Relaxed surfaces of Mg2VB5 (Cmcm)

Miller indices refer to the conventional cell with roughly a = 3.4 Å, b = 29.0 Å, c = 3.0 Å. A slab's termination, or an adsorbate's site, needn't be the most stable one. Unless it was free, the lattice is the bulk crystal's, which may come from another functional.

A (130) slab with Cl added as an adsorbate (B60ClMg24V12), relaxed in RPBE with the first 48 atoms held:
97
Lattice="6.1229 0 0 0 15.5916 0 0 0 24.1315" pbc="T T F"
Mg 0.765 0.926 6.27
Mg 3.827 0.926 6.27
B 2.296 5.093 6.346
B 5.358 5.093 6.346
B 0.765 4.791 6.546
B 3.827 4.791 6.546
B 0.765 10.859 6.455
B 3.827 10.859 6.455
B 2.296 11.549 6.713
B 5.358 11.549 6.713
Mg 2.296 13.908 7.24
Mg 5.358 13.908 7.24
B 0.765 3.094 7.276
B 3.827 3.094 7.276
V 2.296 9.614 7.397
V 5.358 9.614 7.397
B 2.296 2.316 7.562
B 5.358 2.316 7.562
Mg 0.765 7.066 7.732
Mg 3.827 7.066 7.732
B 2.296 0.599 8.203
B 5.358 0.599 8.203
V 0.765 11.688 8.447
V 3.827 11.688 8.447
B 0.765 15.376 8.523
B 3.827 15.376 8.523
Mg 2.296 4.504 8.743
Mg 5.358 4.504 8.743
B 0.765 9.424 9.02
B 3.827 9.424 9.02
B 2.296 8.45 9.243
B 5.358 8.45 9.243
B 0.765 13.737 9.227
B 3.827 13.737 9.227
Mg 0.765 2.027 9.581
Mg 3.827 2.027 9.581
B 2.296 12.846 9.62
B 5.358 12.846 9.62
B 2.296 6.766 9.765
B 5.358 6.766 9.765
B 0.765 5.939 10.037
B 3.827 5.939 10.037
V 2.296 10.571 10.315
V 5.358 10.571 10.315
Mg 2.296 15.144 10.487
Mg 5.358 15.144 10.487
B 0.765 4.252 10.653
B 3.827 4.252 10.653
B 2.296 3.431 10.977
B 5.358 3.434 10.98
Mg 0.771 8.139 11.144
Mg 3.822 8.139 11.144
V 0.765 12.708 11.311
V 3.827 12.708 11.311
B 2.296 1.741 11.588
B 5.358 1.742 11.59
B 0.764 0.916 11.859
B 3.828 0.916 11.859
Mg 2.296 5.651 12.037
B 0.766 10.428 12.013
B 3.826 10.428 12.013
Mg 5.358 5.653 12.057
B 2.296 9.544 12.423
B 5.358 9.539 12.411
B 0.764 14.827 12.375
B 3.828 14.827 12.375
B 2.296 13.861 12.606
B 5.358 13.856 12.607
Mg 0.767 3.16 12.876
Mg 3.825 3.16 12.876
B 2.296 7.885 13.102
B 5.358 7.929 13.164
V 2.296 11.598 13.177
V 5.358 11.59 13.184
B 0.777 7.083 13.436
B 3.816 7.083 13.436
Mg 2.296 0.609 13.891
Mg 5.358 0.611 13.893
B 0.767 5.33 14.068
B 3.825 5.33 14.068
V 0.769 13.677 14.228
V 3.823 13.677 14.228
B 2.296 4.539 14.348
B 5.358 4.543 14.359
Mg 0.791 9.395 14.393
Mg 3.801 9.395 14.393
B 0.762 11.744 14.898
B 3.831 11.744 14.898
B 2.296 2.863 15.085
B 5.358 2.867 15.088
B 2.296 12.418 15.167
B 5.358 12.439 15.169
B 0.765 2.556 15.277
B 3.827 2.556 15.277
Mg 2.296 6.657 15.25
Mg 5.358 6.68 15.255
Cl 2.296 8.622 16.582

A (130) slab with OH added as an adsorbate (B60HMg24OV12), relaxed in RPBE with the first 48 atoms held:
98
Lattice="6.1229 0 0 0 15.5916 0 0 0 24.1315" pbc="T T F"
Mg 0.765 0.926 6.27
Mg 3.827 0.926 6.27
B 2.296 5.093 6.346
B 5.358 5.093 6.346
B 0.765 4.791 6.546
B 3.827 4.791 6.546
B 0.765 10.859 6.455
B 3.827 10.859 6.455
B 2.296 11.549 6.713
B 5.358 11.549 6.713
Mg 2.296 13.908 7.24
Mg 5.358 13.908 7.24
B 0.765 3.094 7.276
B 3.827 3.094 7.276
V 2.296 9.614 7.397
V 5.358 9.614 7.397
B 2.296 2.316 7.562
B 5.358 2.316 7.562
Mg 0.765 7.066 7.732
Mg 3.827 7.066 7.732
B 2.296 0.599 8.203
B 5.358 0.599 8.203
V 0.765 11.688 8.447
V 3.827 11.688 8.447
B 0.765 15.376 8.523
B 3.827 15.376 8.523
Mg 2.296 4.504 8.743
Mg 5.358 4.504 8.743
B 0.765 9.424 9.02
B 3.827 9.424 9.02
B 2.296 8.45 9.243
B 5.358 8.45 9.243
B 0.765 13.737 9.227
B 3.827 13.737 9.227
Mg 0.765 2.027 9.581
Mg 3.827 2.027 9.581
B 2.296 12.846 9.62
B 5.358 12.846 9.62
B 2.296 6.766 9.765
B 5.358 6.766 9.765
B 0.765 5.939 10.037
B 3.827 5.939 10.037
V 2.296 10.571 10.315
V 5.358 10.571 10.315
Mg 2.296 15.144 10.487
Mg 5.358 15.144 10.487
B 0.765 4.252 10.653
B 3.827 4.252 10.653
B 2.295 3.431 10.982
B 5.358 3.431 10.982
Mg 0.765 8.13 11.131
Mg 3.827 8.138 11.139
V 0.765 12.705 11.318
V 3.827 12.705 11.317
B 2.297 1.743 11.6
B 5.357 1.743 11.6
B 0.765 0.916 11.873
B 3.827 0.916 11.873
Mg 2.292 5.649 12.046
Mg 5.361 5.649 12.046
B 0.765 10.427 12.002
B 3.827 10.435 12.005
B 2.291 9.538 12.396
B 5.363 9.538 12.396
B 0.765 14.824 12.39
B 3.827 14.822 12.391
B 2.297 13.855 12.614
B 5.357 13.855 12.614
Mg 0.765 3.17 12.893
Mg 3.827 3.174 12.898
B 2.283 7.902 13.107
B 5.37 7.902 13.107
V 2.282 11.59 13.176
V 5.372 11.59 13.176
B 0.765 7.065 13.366
B 3.827 7.106 13.483
Mg 2.297 0.608 13.906
Mg 5.357 0.608 13.906
B 0.765 5.348 14.037
B 3.827 5.361 14.114
V 3.827 13.644 14.242
V 0.765 13.656 14.238
Mg 3.827 9.408 14.284
B 2.291 4.58 14.368
B 5.362 4.581 14.368
Mg 0.765 9.35 14.416
B 0.765 11.714 14.912
B 3.827 11.704 14.932
B 2.301 2.886 15.102
B 5.363 2.886 15.103
B 2.295 12.404 15.18
B 5.359 12.404 15.18
B 0.771 2.581 15.294
B 3.832 2.58 15.298
Mg 2.252 6.75 15.292
Mg 5.402 6.75 15.292
O 0.765 7.942 16.159
H 0.767 8.303 17.061

A (130) slab with OH added as an adsorbate (B60HMg24OV12), relaxed in RPBE with the first 48 atoms held:
98
Lattice="6.1229 0 0 0 15.5916 0 0 0 24.1315" pbc="T T F"
Mg 0.765 0.926 6.27
Mg 3.827 0.926 6.27
B 2.296 5.093 6.346
B 5.358 5.093 6.346
B 0.765 4.791 6.546
B 3.827 4.791 6.546
B 0.765 10.859 6.455
B 3.827 10.859 6.455
B 2.296 11.549 6.713
B 5.358 11.549 6.713
Mg 2.296 13.908 7.24
Mg 5.358 13.908 7.24
B 0.765 3.094 7.276
B 3.827 3.094 7.276
V 2.296 9.614 7.397
V 5.358 9.614 7.397
B 2.296 2.316 7.562
B 5.358 2.316 7.562
Mg 0.765 7.066 7.732
Mg 3.827 7.066 7.732
B 2.296 0.599 8.203
B 5.358 0.599 8.203
V 0.765 11.688 8.447
V 3.827 11.688 8.447
B 0.765 15.376 8.523
B 3.827 15.376 8.523
Mg 2.296 4.504 8.743
Mg 5.358 4.504 8.743
B 0.765 9.424 9.02
B 3.827 9.424 9.02
B 2.296 8.45 9.243
B 5.358 8.45 9.243
B 0.765 13.737 9.227
B 3.827 13.737 9.227
Mg 0.765 2.027 9.581
Mg 3.827 2.027 9.581
B 2.296 12.846 9.62
B 5.358 12.846 9.62
B 2.296 6.766 9.765
B 5.358 6.766 9.765
B 0.765 5.939 10.037
B 3.827 5.939 10.037
V 2.296 10.571 10.315
V 5.358 10.571 10.315
Mg 2.296 15.144 10.487
Mg 5.358 15.144 10.487
B 0.765 4.252 10.653
B 3.827 4.252 10.653
B 2.296 3.427 10.96
B 5.358 3.429 10.959
Mg 0.766 8.132 11.152
Mg 3.826 8.132 11.152
V 0.749 12.698 11.308
V 3.844 12.699 11.308
B 2.296 1.736 11.589
B 5.358 1.735 11.582
B 0.762 0.915 11.888
B 3.83 0.915 11.888
B 0.771 10.441 12.033
B 3.82 10.441 12.032
Mg 2.296 5.657 12.065
Mg 5.357 5.655 12.063
B 2.296 9.539 12.405
B 5.357 9.523 12.419
B 0.782 14.819 12.406
B 3.81 14.819 12.406
B 2.296 13.845 12.587
B 5.358 13.85 12.612
Mg 0.764 3.185 12.798
Mg 3.829 3.184 12.799
B 2.295 7.888 13.129
B 5.357 7.877 13.123
V 5.357 11.568 13.2
V 2.294 11.658 13.181
B 0.763 7.059 13.455
B 3.827 7.059 13.456
Mg 5.358 0.646 13.885
Mg 2.296 0.705 13.907
B 0.765 5.334 14.11
B 3.826 5.334 14.111
V 0.74 13.634 14.234
V 3.853 13.633 14.235
B 2.295 4.511 14.423
B 5.357 4.511 14.416
Mg 0.777 9.354 14.401
Mg 3.812 9.355 14.4
B 0.73 11.652 15.017
B 3.863 11.653 15.018
B 1.55 2.906 15.083
B 3.039 2.907 15.082
B 4.611 2.897 15.087
B 6.101 2.901 15.083
B 5.358 12.418 15.231
O 2.296 14.74 15.244
Mg 2.295 6.741 15.387
Mg 5.357 6.738 15.389
B 2.297 11.499 15.351
H 2.296 14.788 16.214
